Relaxed surfaces of YCoGe3 (I4mm)

Miller indices refer to the conventional cell with roughly a = 4.2 Å, c = 9.7 Å. A slab's termination, or an adsorbate's site, needn't be the most stable one. Unless it was free, the lattice is the bulk crystal's, which may come from another functional.

A (100) slab (4 Co, 12 Ge and 4 Y atoms), relaxed in RPBE:
20
Lattice="4.3039 0 0 0 9.9074 0 0 0 21.7559" pbc="T T F"
Ge 0 5.551 7.454
Ge 2.152 7.29 7.46
Ge 2.152 2.354 7.557
Co 0 3.276 7.835
Y 0 0.021 7.997
Ge 0 7.232 9.642
Y 2.152 4.893 9.748
Co 2.152 8.21 9.721
Ge 2.152 0.595 9.897
Ge 0 2.367 9.909
Ge 2.152 7.32 11.847
Ge 0 5.548 11.859
Co 0 3.257 12.035
Y 0 9.846 12.008
Ge 2.152 2.278 12.113
Y 2.152 4.975 13.759
Co 2.152 8.229 13.921
Ge 0 7.308 14.199
Ge 2.152 0.597 14.302
Ge 0 2.337 14.296

A (100) slab with H added as an adsorbate (8 Co, 24 Ge, 1 H and 8 Y atoms), relaxed in RPBE with the first 20 atoms held:
41
Lattice="8.6078 0 0 0 9.9074 0 0 0 21.7559" pbc="T T F"
Ge 0 5.551 6.204
Ge 4.304 5.551 6.204
Ge 2.152 7.29 6.21
Ge 6.456 7.29 6.21
Ge 2.152 2.354 6.307
Ge 6.456 2.354 6.307
Co 0 3.276 6.585
Co 4.304 3.276 6.585
Y 0 0.021 6.747
Y 4.304 0.021 6.747
Ge 0 7.232 8.392
Ge 4.304 7.232 8.392
Y 2.152 4.893 8.498
Y 6.456 4.893 8.498
Co 2.152 8.21 8.471
Co 6.456 8.21 8.471
Ge 2.152 0.595 8.647
Ge 6.456 0.595 8.647
Ge 0 2.367 8.659
Ge 4.304 2.367 8.659
Ge 4.31 5.557 10.607
Ge 8.601 5.557 10.607
Ge 2.152 7.317 10.612
Ge 6.456 7.335 10.596
Ge 2.152 2.299 10.833
Co 0.009 3.266 10.788
Co 4.295 3.266 10.788
Y 4.309 9.859 10.764
Y 8.602 9.859 10.764
Ge 6.456 2.3 10.864
Y 2.152 4.965 12.516
Y 6.456 5.011 12.519
Co 2.152 8.247 12.737
Co 6.456 8.266 12.661
Ge 4.319 7.325 12.929
Ge 8.592 7.324 12.929
Ge 2.152 0.611 13.019
Ge 6.456 0.624 13.049
Ge 0.01 2.361 13.058
Ge 4.293 2.361 13.058
H 2.152 7.938 14.218

A (100) slab with H added as an adsorbate (8 Co, 24 Ge, 1 H and 8 Y atoms), relaxed in RPBE with the first 20 atoms held:
41
Lattice="8.6078 0 0 0 9.9074 0 0 0 21.7559" pbc="T T F"
Ge 0 5.551 6.204
Ge 4.304 5.551 6.204
Ge 2.152 7.29 6.21
Ge 6.456 7.29 6.21
Ge 2.152 2.354 6.307
Ge 6.456 2.354 6.307
Co 0 3.276 6.585
Co 4.304 3.276 6.585
Y 0 0.021 6.747
Y 4.304 0.021 6.747
Ge 0 7.232 8.392
Ge 4.304 7.232 8.392
Y 2.152 4.893 8.498
Y 6.456 4.893 8.498
Co 2.152 8.21 8.471
Co 6.456 8.21 8.471
Ge 2.152 0.595 8.647
Ge 6.456 0.595 8.647
Ge 0 2.367 8.659
Ge 4.304 2.367 8.659
Ge 0 5.537 10.499
Ge 2.129 7.338 10.614
Ge 6.479 7.338 10.614
Ge 4.304 5.546 10.674
Y 0 9.88 10.721
Co 0 3.263 10.772
Co 4.304 3.254 10.795
Y 4.304 9.853 10.761
Ge 2.153 2.304 10.878
Ge 6.454 2.304 10.878
Y 2.029 5.064 12.557
Y 6.579 5.064 12.557
Co 2.154 8.236 12.7
Co 6.454 8.236 12.7
Ge 2.141 0.606 13.038
Ge 6.467 0.606 13.038
Ge 4.304 2.35 13.046
Ge 0 2.351 13.042
Ge 4.304 7.33 12.95
Ge 0 7.649 13.25
H 0 5.743 13.352
